Relaxed structures: P42/mnm TaO2(100) on P63/mmc Cd(0001)

2 cells of TaO2(100) on 4 of Cd(0001), with [01-1] along [11-20]; the film is strained by +4.5% and +4.3% in the plane and −7.0% along its normal. The learned potential PET-MAD placed the film on the substrate, for up to three pairs of terminations. DFT then relaxed up to 6 Å on each side of the interface, with the rest of the substrate held and the rest of the film rigid, and the same atoms of each slab alone.

The interface (20 Cd, 20 O and 10 Ta atoms), relaxed in r2SCAN+rVV10:
50
Lattice="5.9618 0 0 -2.9809 5.1631 0 0 0 38.4" pbc="T T F"
Cd 1.486 0.86 6.56
Cd 4.467 0.86 6.56
Cd -0.005 3.441 6.56
Cd 2.976 3.441 6.56
Cd -0.003 1.722 9.372
Cd 2.978 1.722 9.372
Cd -1.493 4.304 9.372
Cd 1.487 4.304 9.372
Cd 1.49 0.861 12.095
Cd 4.471 0.861 12.095
Cd 0 3.442 12.095
Cd 2.981 3.442 12.095
Cd -0.001 1.717 14.808
Cd -1.487 4.3 14.803
Cd 1.508 4.312 14.849
Cd 3.003 1.727 14.876
Cd 1.473 0.847 17.473
Cd -0.007 3.436 17.478
Cd 2.982 3.429 17.713
Cd 4.464 0.861 17.82
O 2.776 3.25 20.152
O 4.359 0.874 20.349
Ta 1.783 4.404 21.385
Ta 3.218 1.942 21.605
O 0.022 5.112 22.221
O 1.364 2.672 22.272
O 0.059 0.045 22.552
O -1.395 2.661 22.68
Ta 0.352 1.743 23.739
Ta -1.276 4.628 23.72
O 0.457 3.726 24.712
O 1.971 1.15 24.857
O 4.869 1.194 24.992
O 3.46 3.656 24.982
Ta 3.302 1.93 26.039
Ta 1.811 4.511 26.039
O 3.203 0.149 27.122
O 1.713 2.731 27.122
O 0.166 0.119 27.335
O -1.325 2.701 27.335
Ta 0.346 1.947 28.33
Ta -1.144 4.529 28.33
O 1.95 1.153 29.463
O 0.46 3.734 29.463
O 5.051 1.218 29.774
O 3.56 3.8 29.774
Ta 3.285 1.926 30.584
Ta 1.794 4.508 30.584
O 3.754 0.474 31.791
O 2.264 3.056 31.791

The strained slab of P42/mnm TaO2(100) alone (20 O and 10 Ta atoms), relaxed in r2SCAN+rVV10:
30
Lattice="5.9618 0 0 -2.9809 5.1631 0 0 0 25.6" pbc="T T F"
O 4.208 0.631 6.965
O 2.94 3.478 7.223
Ta 3.293 1.825 8.17
Ta 1.771 4.528 8.362
O 1.498 2.561 8.988
O 2.922 0.086 9.112
O -1.416 2.623 9.351
O 0.127 0.093 9.473
Ta 0.224 2.038 10.52
Ta -1.135 4.32 10.537
O 1.947 1.153 11.513
O 0.499 3.729 11.637
O 4.939 1.073 11.774
O 3.383 3.774 11.797
Ta 3.302 1.928 12.835
Ta 1.811 4.509 12.835
O 3.203 0.148 13.918
O 1.713 2.729 13.918
O 0.166 0.117 14.131
O -1.325 2.699 14.131
Ta 0.346 1.945 15.126
Ta -1.144 4.527 15.126
O 1.95 1.151 16.259
O 0.46 3.732 16.259
O 5.051 1.216 16.57
O 3.56 3.798 16.57
Ta 3.285 1.924 17.38
Ta 1.794 4.506 17.38
O 3.754 0.472 18.587
O 2.264 3.054 18.587
